Relaxed structures from a DFT study of Mo((CH3)3CN)2(N(CH3)2)(NH3) adsorbed on Mo/N-terminated β-Mo2N(001)

They can include metastable forms and reference structures, such as a clean host or a free molecule. Learned potentials proposed many of the starting structures, and made any amorphous part.

A slab (C10H27Mo109N58), relaxed in rev-vdW-DF2 with the first 108 atoms held:
204
Lattice="12.7318 0 0 0 12.7318 0 0 0 27.5" pbc="T T F"
Mo 2.132 0 6
Mo 6.376 0 6
Mo 10.62 0 6
Mo 2.132 4.244 6
Mo 6.376 4.244 6
Mo 10.62 4.244 6
Mo 2.132 8.488 6
Mo 6.376 8.488 6
Mo 10.62 8.488 6
N 0.01 0 6.094
N 4.254 0 6.094
N 8.498 0 6.094
N 0.01 4.244 6.094
N 4.254 4.244 6.094
N 8.498 4.244 6.094
N 0.01 8.488 6.094
N 4.254 8.488 6.094
N 8.498 8.488 6.094
Mo 0.01 2.122 6.189
Mo 4.254 2.122 6.189
Mo 8.498 2.122 6.189
Mo 0.01 6.366 6.189
Mo 4.254 6.366 6.189
Mo 8.498 6.366 6.189
Mo 0.01 10.61 6.189
Mo 4.254 10.61 6.189
Mo 8.498 10.61 6.189
Mo 2.132 2.122 7.997
Mo 6.376 2.122 7.997
Mo 10.62 2.122 7.997
Mo 2.132 6.366 7.997
Mo 6.376 6.366 7.997
Mo 10.62 6.366 7.997
Mo 2.132 10.61 7.997
Mo 6.376 10.61 7.997
Mo 10.62 10.61 7.997
N 2.132 0 8.091
N 6.376 0 8.091
N 10.62 0 8.091
N 2.132 4.244 8.091
N 6.376 4.244 8.091
N 10.62 4.244 8.091
N 2.132 8.488 8.091
N 6.376 8.488 8.091
N 10.62 8.488 8.091
Mo 0.01 0 8.185
Mo 4.254 0 8.185
Mo 8.498 0 8.185
Mo 0.01 4.244 8.185
Mo 4.254 4.244 8.185
Mo 8.498 4.244 8.185
Mo 0.01 8.488 8.185
Mo 4.254 8.488 8.185
Mo 8.498 8.488 8.185
Mo 0.01 2.122 9.993
Mo 4.254 2.122 9.993
Mo 8.498 2.122 9.993
Mo 0.01 6.366 9.993
Mo 4.254 6.366 9.993
Mo 8.498 6.366 9.993
Mo 0.01 10.61 9.993
Mo 4.254 10.61 9.993
Mo 8.498 10.61 9.993
N 2.132 2.122 10.088
N 6.376 2.122 10.088
N 10.62 2.122 10.088
N 2.132 6.366 10.088
N 6.376 6.366 10.088
N 10.62 6.366 10.088
N 2.132 10.61 10.088
N 6.376 10.61 10.088
N 10.62 10.61 10.088
Mo 2.132 0 10.182
Mo 6.376 0 10.182
Mo 10.62 0 10.182
Mo 2.132 4.244 10.182
Mo 6.376 4.244 10.182
Mo 10.62 4.244 10.182
Mo 2.132 8.488 10.182
Mo 6.376 8.488 10.182
Mo 10.62 8.488 10.182
Mo 0.01 0 11.99
Mo 4.254 0 11.99
Mo 8.498 0 11.99
Mo 0.01 4.244 11.99
Mo 4.254 4.244 11.99
Mo 8.498 4.244 11.99
Mo 0.01 8.488 11.99
Mo 4.254 8.488 11.99
Mo 8.498 8.488 11.99
N 0.01 2.122 12.084
N 4.254 2.122 12.084
N 8.498 2.122 12.084
N 0.01 6.366 12.084
N 4.254 6.366 12.084
N 8.498 6.366 12.084
N 0.01 10.61 12.084
N 4.254 10.61 12.084
N 8.498 10.61 12.084
Mo 2.132 2.122 12.178
Mo 6.376 2.122 12.178
Mo 10.62 2.122 12.178
Mo 2.132 6.366 12.178
Mo 6.376 6.366 12.178
Mo 10.62 6.366 12.178
Mo 2.132 10.61 12.178
Mo 6.376 10.61 12.178
Mo 10.62 10.61 12.178
N 4.256 0.005 14.04
N 4.255 4.251 14.037
N 8.495 4.25 14.041
N 0.015 8.484 14.049
N 4.259 8.482 14.041
N 8.5 8.482 14.05
N 0.01 0 14.054
N 0.015 4.252 14.06
Mo 6.364 4.253 14.092
Mo 2.15 8.486 14.107
Mo 6.359 8.5 14.11
Mo 2.131 12.722 14.13
Mo 6.379 12.709 14.137
N 8.499 12.73 14.057
Mo 10.62 12.726 14.147
Mo 2.16 4.247 14.165
Mo 10.608 4.246 14.159
Mo 4.258 6.37 14.25
Mo 10.625 8.476 14.154
Mo 4.254 10.627 14.243
Mo 0.017 2.123 14.255
Mo 4.244 2.13 14.253
Mo 8.49 2.126 14.258
Mo 8.535 6.363 14.252
Mo 12.7 6.362 14.253
Mo 0.028 10.606 14.255
Mo 8.48 10.606 14.257
Mo 6.399 2.102 15.935
Mo 4.25 0.045 16.027
Mo 2.099 2.099 15.961
Mo 10.627 2.1 15.973
Mo 10.644 6.362 15.964
Mo 8.543 8.482 16.043
Mo 12.686 8.496 16.045
Mo 2.112 10.609 15.958
Mo 6.381 10.615 15.97
Mo 10.618 10.609 15.964
Mo 8.501 0.008 16.05
Mo 8.538 4.237 16.06
Mo 12.718 4.219 16.053
Mo 4.227 4.287 16.101
Mo 2.169 6.368 16.127
Mo 0.007 12.728 16.052
N 6.397 4.171 16.193
Mo 6.333 6.336 16.178
Mo 4.277 8.446 16.156
N 2.085 8.524 16.204
N 6.438 8.533 16.218
N 6.378 0.006 16.299
N 2.094 4.194 16.279
N 10.634 4.23 16.332
N 2.128 12.727 16.294
N 10.62 12.72 16.306
N 10.615 8.478 16.355
H 8.801 5.137 18.066
Mo 4.324 6.66 18.093
H 5.676 10.983 18.081
N 6.193 6.196 18.237
N 4.253 8.548 18.201
H 4.083 2.666 18.264
N 4.432 3.638 18.318
H 3.251 11.024 18.262
N 2.171 6.33 18.359
H 5.445 3.592 18.476
H 7.592 3.85 18.572
H 2.042 4.205 18.581
H 8.527 7.477 18.617
H 1.771 8.408 18.566
H 6.652 9.576 18.699
H 0.36 7.333 18.845
C 8.131 4.76 18.88
H 0.538 5.08 18.897
C 5.844 10.282 18.933
C 1.642 5.123 19.016
C 1.454 7.456 18.995
H 4.009 4.083 19.144
C 4.525 9.55 19.238
C 7.183 5.906 19.287
C 3.381 10.578 19.269
C 8.045 7.151 19.558
H 2.43 10.127 19.584
H 8.804 4.481 19.706
H 6.162 10.919 19.774
H 7.442 7.982 19.944
H 3.621 11.401 19.962
H 1.85 5.15 20.106
H 1.638 7.472 20.089
H 8.842 6.928 20.285
H 6.004 4.489 20.48
C 6.47 5.48 20.587
C 4.624 8.886 20.622
H 5.501 8.228 20.678
H 3.72 8.292 20.83
H 5.687 6.2 20.864
H 7.186 5.418 21.422
H 4.721 9.646 21.412

A slab (C10H27Mo109N58), relaxed in rev-vdW-DF2 with the first 108 atoms held:
204
Lattice="12.7318 0 0 0 12.7318 0 0 0 27.5" pbc="T T F"
Mo 2.132 0 6
Mo 6.376 0 6
Mo 10.62 0 6
Mo 2.132 4.244 6
Mo 6.376 4.244 6
Mo 10.62 4.244 6
Mo 2.132 8.488 6
Mo 6.376 8.488 6
Mo 10.62 8.488 6
N 0.01 0 6.094
N 4.254 0 6.094
N 8.498 0 6.094
N 0.01 4.244 6.094
N 4.254 4.244 6.094
N 8.498 4.244 6.094
N 0.01 8.488 6.094
N 4.254 8.488 6.094
N 8.498 8.488 6.094
Mo 0.01 2.122 6.189
Mo 4.254 2.122 6.189
Mo 8.498 2.122 6.189
Mo 0.01 6.366 6.189
Mo 4.254 6.366 6.189
Mo 8.498 6.366 6.189
Mo 0.01 10.61 6.189
Mo 4.254 10.61 6.189
Mo 8.498 10.61 6.189
Mo 2.132 2.122 7.997
Mo 6.376 2.122 7.997
Mo 10.62 2.122 7.997
Mo 2.132 6.366 7.997
Mo 6.376 6.366 7.997
Mo 10.62 6.366 7.997
Mo 2.132 10.61 7.997
Mo 6.376 10.61 7.997
Mo 10.62 10.61 7.997
N 2.132 0 8.091
N 6.376 0 8.091
N 10.62 0 8.091
N 2.132 4.244 8.091
N 6.376 4.244 8.091
N 10.62 4.244 8.091
N 2.132 8.488 8.091
N 6.376 8.488 8.091
N 10.62 8.488 8.091
Mo 0.01 0 8.185
Mo 4.254 0 8.185
Mo 8.498 0 8.185
Mo 0.01 4.244 8.185
Mo 4.254 4.244 8.185
Mo 8.498 4.244 8.185
Mo 0.01 8.488 8.185
Mo 4.254 8.488 8.185
Mo 8.498 8.488 8.185
Mo 0.01 2.122 9.993
Mo 4.254 2.122 9.993
Mo 8.498 2.122 9.993
Mo 0.01 6.366 9.993
Mo 4.254 6.366 9.993
Mo 8.498 6.366 9.993
Mo 0.01 10.61 9.993
Mo 4.254 10.61 9.993
Mo 8.498 10.61 9.993
N 2.132 2.122 10.088
N 6.376 2.122 10.088
N 10.62 2.122 10.088
N 2.132 6.366 10.088
N 6.376 6.366 10.088
N 10.62 6.366 10.088
N 2.132 10.61 10.088
N 6.376 10.61 10.088
N 10.62 10.61 10.088
Mo 2.132 0 10.182
Mo 6.376 0 10.182
Mo 10.62 0 10.182
Mo 2.132 4.244 10.182
Mo 6.376 4.244 10.182
Mo 10.62 4.244 10.182
Mo 2.132 8.488 10.182
Mo 6.376 8.488 10.182
Mo 10.62 8.488 10.182
Mo 0.01 0 11.99
Mo 4.254 0 11.99
Mo 8.498 0 11.99
Mo 0.01 4.244 11.99
Mo 4.254 4.244 11.99
Mo 8.498 4.244 11.99
Mo 0.01 8.488 11.99
Mo 4.254 8.488 11.99
Mo 8.498 8.488 11.99
N 0.01 2.122 12.084
N 4.254 2.122 12.084
N 8.498 2.122 12.084
N 0.01 6.366 12.084
N 4.254 6.366 12.084
N 8.498 6.366 12.084
N 0.01 10.61 12.084
N 4.254 10.61 12.084
N 8.498 10.61 12.084
Mo 2.132 2.122 12.178
Mo 6.376 2.122 12.178
Mo 10.62 2.122 12.178
Mo 2.132 6.366 12.178
Mo 6.376 6.366 12.178
Mo 10.62 6.366 12.178
Mo 2.132 10.61 12.178
Mo 6.376 10.61 12.178
Mo 10.62 10.61 12.178
N 4.255 0 14.04
N 0.013 4.25 14.041
N 0.013 8.481 14.041
N 0.01 0 14.059
Mo 2.125 0 14.144
N 8.494 0 14.059
Mo 10.62 0 14.141
Mo 2.152 4.233 14.084
N 4.255 4.241 14.059
Mo 6.357 4.234 14.138
N 8.503 4.244 14.051
Mo 2.152 8.499 14.084
N 4.255 8.49 14.059
Mo 6.357 8.498 14.138
N 8.503 8.488 14.051
Mo 6.383 -0.001 14.161
Mo 10.628 4.253 14.153
Mo 4.301 6.365 14.232
Mo 8.545 6.366 14.242
Mo 12.685 6.366 14.243
Mo 10.628 8.479 14.153
Mo 0.027 2.124 14.259
Mo 4.252 2.123 14.255
Mo 8.488 2.122 14.258
Mo 0.027 10.607 14.259
Mo 4.252 10.608 14.255
Mo 8.488 10.61 14.258
Mo 4.245 0 16.016
Mo 2.127 2.131 15.955
Mo 6.367 2.126 15.972
Mo 10.612 2.111 15.965
Mo 8.54 4.233 16.048
Mo 12.691 4.231 16.039
Mo 6.268 6.366 15.974
Mo 10.6 6.366 15.973
Mo 8.54 8.499 16.048
Mo 12.692 8.501 16.04
Mo 2.127 10.601 15.955
Mo 6.366 10.606 15.973
Mo 10.613 10.621 15.965
Mo 0.026 0 16.056
Mo 8.509 0 16.057
Mo 2.171 6.366 16.061
N 2.101 4.21 16.175
Mo 4.296 4.337 16.227
Mo 4.296 8.395 16.227
N 2.101 8.522 16.176
N 2.137 0 16.314
N 6.374 0 16.313
N 10.63 0 16.3
N 6.438 4.234 16.258
N 10.618 4.242 16.344
N 6.438 8.498 16.258
N 10.618 8.49 16.344
Mo 4.185 6.366 18.131
H 5.761 1.994 18.175
N 2.011 6.366 18.213
H 5.751 10.743 18.17
H 3.288 1.905 18.33
N 4.29 4.401 18.275
N 4.291 8.33 18.275
H 3.276 10.82 18.337
H 1.817 4.27 18.461
H 1.816 8.461 18.461
H 0.279 5.201 18.601
H 6.9 5.544 18.625
H 6.897 7.189 18.634
H 0.279 7.529 18.604
C 1.371 5.193 18.83
C 1.372 7.537 18.831
H 6.712 3.344 18.902
N 6.348 6.364 18.91
H 6.711 9.395 18.891
C 5.87 2.657 19.066
C 5.868 10.079 19.06
C 3.42 2.334 19.343
C 4.54 3.395 19.313
C 4.541 9.336 19.313
C 3.417 10.392 19.35
H 2.463 2.752 19.68
H 2.464 9.97 19.694
H 6.12 1.989 19.906
H 1.468 5.228 19.934
H 6.301 6.359 19.94
H 1.471 7.502 19.935
H 6.119 10.748 19.899
H 3.689 1.507 20.021
H 3.688 11.221 20.025
C 4.598 4.064 20.703
C 4.609 8.666 20.701
H 3.721 4.714 20.85
H 5.51 4.667 20.825
H 5.524 8.067 20.818
H 3.736 8.011 20.851
H 4.602 3.308 21.503
H 4.612 9.421 21.502

A slab (C10H27Mo109N58), relaxed in rev-vdW-DF2 with the first 108 atoms held:
204
Lattice="12.7318 0 0 0 12.7318 0 0 0 27.5" pbc="T T F"
Mo 2.132 0 6
Mo 6.376 0 6
Mo 10.62 0 6
Mo 2.132 4.244 6
Mo 6.376 4.244 6
Mo 10.62 4.244 6
Mo 2.132 8.488 6
Mo 6.376 8.488 6
Mo 10.62 8.488 6
N 0.01 0 6.094
N 4.254 0 6.094
N 8.498 0 6.094
N 0.01 4.244 6.094
N 4.254 4.244 6.094
N 8.498 4.244 6.094
N 0.01 8.488 6.094
N 4.254 8.488 6.094
N 8.498 8.488 6.094
Mo 0.01 2.122 6.189
Mo 4.254 2.122 6.189
Mo 8.498 2.122 6.189
Mo 0.01 6.366 6.189
Mo 4.254 6.366 6.189
Mo 8.498 6.366 6.189
Mo 0.01 10.61 6.189
Mo 4.254 10.61 6.189
Mo 8.498 10.61 6.189
Mo 2.132 2.122 7.997
Mo 6.376 2.122 7.997
Mo 10.62 2.122 7.997
Mo 2.132 6.366 7.997
Mo 6.376 6.366 7.997
Mo 10.62 6.366 7.997
Mo 2.132 10.61 7.997
Mo 6.376 10.61 7.997
Mo 10.62 10.61 7.997
N 2.132 0 8.091
N 6.376 0 8.091
N 10.62 0 8.091
N 2.132 4.244 8.091
N 6.376 4.244 8.091
N 10.62 4.244 8.091
N 2.132 8.488 8.091
N 6.376 8.488 8.091
N 10.62 8.488 8.091
Mo 0.01 0 8.185
Mo 4.254 0 8.185
Mo 8.498 0 8.185
Mo 0.01 4.244 8.185
Mo 4.254 4.244 8.185
Mo 8.498 4.244 8.185
Mo 0.01 8.488 8.185
Mo 4.254 8.488 8.185
Mo 8.498 8.488 8.185
Mo 0.01 2.122 9.993
Mo 4.254 2.122 9.993
Mo 8.498 2.122 9.993
Mo 0.01 6.366 9.993
Mo 4.254 6.366 9.993
Mo 8.498 6.366 9.993
Mo 0.01 10.61 9.993
Mo 4.254 10.61 9.993
Mo 8.498 10.61 9.993
N 2.132 2.122 10.088
N 6.376 2.122 10.088
N 10.62 2.122 10.088
N 2.132 6.366 10.088
N 6.376 6.366 10.088
N 10.62 6.366 10.088
N 2.132 10.61 10.088
N 6.376 10.61 10.088
N 10.62 10.61 10.088
Mo 2.132 0 10.182
Mo 6.376 0 10.182
Mo 10.62 0 10.182
Mo 2.132 4.244 10.182
Mo 6.376 4.244 10.182
Mo 10.62 4.244 10.182
Mo 2.132 8.488 10.182
Mo 6.376 8.488 10.182
Mo 10.62 8.488 10.182
Mo 0.01 0 11.99
Mo 4.254 0 11.99
Mo 8.498 0 11.99
Mo 0.01 4.244 11.99
Mo 4.254 4.244 11.99
Mo 8.498 4.244 11.99
Mo 0.01 8.488 11.99
Mo 4.254 8.488 11.99
Mo 8.498 8.488 11.99
N 0.01 2.122 12.084
N 4.254 2.122 12.084
N 8.498 2.122 12.084
N 0.01 6.366 12.084
N 4.254 6.366 12.084
N 8.498 6.366 12.084
N 0.01 10.61 12.084
N 4.254 10.61 12.084
N 8.498 10.61 12.084
Mo 2.132 2.122 12.178
Mo 6.376 2.122 12.178
Mo 10.62 2.122 12.178
Mo 2.132 6.366 12.178
Mo 6.376 6.366 12.178
Mo 10.62 6.366 12.178
Mo 2.132 10.61 12.178
Mo 6.376 10.61 12.178
Mo 10.62 10.61 12.178
N 8.496 0 14.041
N 8.494 4.242 14.046
N 4.256 4.251 14.042
N 0.019 8.488 14.05
N 4.257 8.483 14.035
N 0.006 -0.001 14.057
N 4.253 0 14.06
Mo 6.369 0 14.146
N 0.007 4.246 14.058
Mo 6.395 4.235 14.088
Mo 6.389 8.492 14.069
N 8.497 8.491 14.067
Mo 10.609 8.492 14.128
Mo 2.132 12.73 14.144
Mo 10.625 12.727 14.15
Mo 2.138 4.25 14.156
Mo 10.588 4.249 14.156
Mo 0.047 6.363 14.246
Mo 4.211 6.367 14.247
Mo 8.53 6.375 14.221
Mo 2.15 8.482 14.159
Mo 4.268 2.125 14.263
Mo 8.494 2.122 14.252
Mo 12.729 2.124 14.257
Mo 0.011 10.608 14.259
Mo 4.268 10.604 14.266
Mo 8.494 10.611 14.252
Mo 8.487 0.019 16.021
Mo 2.12 2.11 15.969
Mo 6.367 2.124 15.955
Mo 10.621 2.118 15.959
Mo 4.215 4.239 16.041
Mo 2.09 6.359 15.96
Mo 10.523 6.368 15.994
Mo 0.044 8.483 16.047
Mo 2.119 10.62 15.969
Mo 6.378 10.607 15.95
Mo 10.594 10.611 15.97
Mo 0.026 0.008 16.054
Mo 0.042 4.233 16.059
Mo 6.415 6.362 16.115
Mo 4.217 8.477 16.058
Mo 4.272 12.728 16.056
N 6.357 4.189 16.182
Mo 8.552 4.332 16.168
Mo 8.551 8.384 16.233
N 6.354 8.545 16.169
N 10.681 8.498 16.237
N 6.382 0.003 16.323
N 10.625 0.015 16.297
N 2.131 4.237 16.337
N 10.676 4.229 16.275
N 2.123 8.489 16.331
N 2.146 12.73 16.305
H 9.706 10.957 17.936
N 6.417 6.357 18.127
H 3.879 7.705 18.068
H 3.915 5.327 18.233
Mo 8.345 6.448 18.166
N 8.523 4.189 18.348
N 8.606 8.39 18.257
H 7.32 10.718 18.419
H 6.425 3.935 18.497
H 5.335 8.724 18.549
H 10.946 9.742 18.543
H 10.63 3.845 18.568
H 7.381 2.436 18.74
H 11.088 5.653 18.795
C 10.054 10.335 18.8
H 9.604 2.434 18.851
C 7.34 3.531 18.931
C 4.646 7.924 18.853
C 9.67 3.534 18.993
H 10.907 7.266 18.988
C 4.376 5.472 19.233
N 10.446 6.367 19.161
C 5.402 6.616 19.163
C 8.879 9.44 19.246
C 7.627 10.323 19.407
H 4.82 4.528 19.572
H 10.338 11.057 19.582
H 4.063 8.277 19.719
H 6.787 9.755 19.831
H 3.555 5.734 19.92
H 7.312 3.669 20.031
H 9.672 3.718 20.088
H 7.833 11.185 20.062
H 10.383 6.234 20.179
C 6.075 6.752 20.539
H 6.687 7.662 20.579
C 9.258 8.871 20.634
H 6.715 5.878 20.745
H 10.298 8.514 20.654
H 8.595 8.046 20.929
H 5.32 6.816 21.338
H 9.178 9.659 21.398

A slab (C10H27Mo109N58), relaxed in rev-vdW-DF2 with the first 108 atoms held:
204
Lattice="12.7318 0 0 0 12.7318 0 0 0 27.5" pbc="T T F"
Mo 2.132 0 6
Mo 6.376 0 6
Mo 10.62 0 6
Mo 2.132 4.244 6
Mo 6.376 4.244 6
Mo 10.62 4.244 6
Mo 2.132 8.488 6
Mo 6.376 8.488 6
Mo 10.62 8.488 6
N 0.01 0 6.094
N 4.254 0 6.094
N 8.498 0 6.094
N 0.01 4.244 6.094
N 4.254 4.244 6.094
N 8.498 4.244 6.094
N 0.01 8.488 6.094
N 4.254 8.488 6.094
N 8.498 8.488 6.094
Mo 0.01 2.122 6.189
Mo 4.254 2.122 6.189
Mo 8.498 2.122 6.189
Mo 0.01 6.366 6.189
Mo 4.254 6.366 6.189
Mo 8.498 6.366 6.189
Mo 0.01 10.61 6.189
Mo 4.254 10.61 6.189
Mo 8.498 10.61 6.189
Mo 2.132 2.122 7.997
Mo 6.376 2.122 7.997
Mo 10.62 2.122 7.997
Mo 2.132 6.366 7.997
Mo 6.376 6.366 7.997
Mo 10.62 6.366 7.997
Mo 2.132 10.61 7.997
Mo 6.376 10.61 7.997
Mo 10.62 10.61 7.997
N 2.132 0 8.091
N 6.376 0 8.091
N 10.62 0 8.091
N 2.132 4.244 8.091
N 6.376 4.244 8.091
N 10.62 4.244 8.091
N 2.132 8.488 8.091
N 6.376 8.488 8.091
N 10.62 8.488 8.091
Mo 0.01 0 8.185
Mo 4.254 0 8.185
Mo 8.498 0 8.185
Mo 0.01 4.244 8.185
Mo 4.254 4.244 8.185
Mo 8.498 4.244 8.185
Mo 0.01 8.488 8.185
Mo 4.254 8.488 8.185
Mo 8.498 8.488 8.185
Mo 0.01 2.122 9.993
Mo 4.254 2.122 9.993
Mo 8.498 2.122 9.993
Mo 0.01 6.366 9.993
Mo 4.254 6.366 9.993
Mo 8.498 6.366 9.993
Mo 0.01 10.61 9.993
Mo 4.254 10.61 9.993
Mo 8.498 10.61 9.993
N 2.132 2.122 10.088
N 6.376 2.122 10.088
N 10.62 2.122 10.088
N 2.132 6.366 10.088
N 6.376 6.366 10.088
N 10.62 6.366 10.088
N 2.132 10.61 10.088
N 6.376 10.61 10.088
N 10.62 10.61 10.088
Mo 2.132 0 10.182
Mo 6.376 0 10.182
Mo 10.62 0 10.182
Mo 2.132 4.244 10.182
Mo 6.376 4.244 10.182
Mo 10.62 4.244 10.182
Mo 2.132 8.488 10.182
Mo 6.376 8.488 10.182
Mo 10.62 8.488 10.182
Mo 0.01 0 11.99
Mo 4.254 0 11.99
Mo 8.498 0 11.99
Mo 0.01 4.244 11.99
Mo 4.254 4.244 11.99
Mo 8.498 4.244 11.99
Mo 0.01 8.488 11.99
Mo 4.254 8.488 11.99
Mo 8.498 8.488 11.99
N 0.01 2.122 12.084
N 4.254 2.122 12.084
N 8.498 2.122 12.084
N 0.01 6.366 12.084
N 4.254 6.366 12.084
N 8.498 6.366 12.084
N 0.01 10.61 12.084
N 4.254 10.61 12.084
N 8.498 10.61 12.084
Mo 2.132 2.122 12.178
Mo 6.376 2.122 12.178
Mo 10.62 2.122 12.178
Mo 2.132 6.366 12.178
Mo 6.376 6.366 12.178
Mo 10.62 6.366 12.178
Mo 2.132 10.61 12.178
Mo 6.376 10.61 12.178
Mo 10.62 10.61 12.178
N 4.252 0 14.041
N 4.25 4.242 14.046
N 0.012 4.251 14.042
N 0.013 8.483 14.035
N 8.507 8.488 14.049
N 0.009 0 14.06
Mo 2.126 -0.001 14.146
Mo 2.151 4.236 14.086
N 8.495 4.246 14.059
Mo 2.145 8.492 14.072
N 4.253 8.491 14.067
Mo 6.366 8.492 14.125
N 8.494 12.731 14.057
Mo 10.62 12.73 14.144
Mo 6.344 4.248 14.157
Mo 10.627 4.249 14.156
Mo 4.287 6.375 14.222
Mo 8.536 6.363 14.246
Mo 12.699 6.367 14.247
Mo 10.636 8.482 14.159
Mo 6.381 12.727 14.15
Mo 0.024 2.125 14.263
Mo 4.251 2.122 14.252
Mo 8.485 2.124 14.257
Mo 0.026 10.604 14.266
Mo 4.249 10.611 14.252
Mo 8.498 10.609 14.259
Mo 4.244 0.019 16.021
Mo 2.123 2.124 15.954
Mo 6.377 2.117 15.959
Mo 10.608 2.11 15.97
Mo 12.702 4.239 16.041
Mo 6.279 6.369 15.994
Mo 10.578 6.36 15.96
Mo 8.533 8.484 16.046
Mo 2.133 10.608 15.952
Mo 6.35 10.61 15.97
Mo 10.607 10.62 15.969
Mo 8.514 0.007 16.054
Mo 8.529 4.235 16.059
Mo 2.173 6.361 16.116
Mo 12.707 8.477 16.058
Mo 0.028 12.729 16.056
N 2.114 4.189 16.18
Mo 4.312 4.332 16.169
Mo 4.303 8.385 16.232
N 2.11 8.545 16.173
N 6.436 8.498 16.233
N 2.138 0.004 16.323
N 6.381 0.014 16.297
N 6.434 4.229 16.277
N 10.619 4.237 16.337
N 10.613 8.489 16.33
N 10.634 12.73 16.305
H 5.47 10.954 17.94
N 2.176 6.356 18.128
H 12.367 7.697 18.065
H 12.41 5.319 18.234
Mo 4.104 6.447 18.166
N 4.284 4.189 18.348
N 4.364 8.389 18.256
H 3.083 10.719 18.419
H 2.185 3.93 18.494
H 1.088 8.722 18.549
H 6.707 9.736 18.549
H 6.391 3.851 18.572
H 3.145 2.435 18.745
H 5.369 2.436 18.849
H 6.852 5.663 18.78
C 5.814 10.33 18.804
C 3.101 3.531 18.931
C 0.401 7.92 18.852
C 5.431 3.535 18.994
H 6.659 7.271 18.999
C 0.138 5.468 19.235
N 6.206 6.366 19.16
C 1.16 6.615 19.163
C 4.638 9.437 19.247
C 3.387 10.322 19.407
H 0.585 4.526 19.576
H 6.098 11.051 19.588
H 12.546 8.271 19.716
H 2.545 9.756 19.829
H 12.047 5.728 19.92
H 3.069 3.673 20.031
H 5.43 3.716 20.089
H 3.593 11.183 20.064
H 6.146 6.215 20.176
C 1.833 6.755 20.539
H 2.437 7.669 20.58
C 5.013 8.864 20.635
H 2.479 5.885 20.744
H 6.054 8.511 20.659
H 4.353 8.035 20.924
H 1.078 6.812 21.339
H 4.927 9.648 21.402
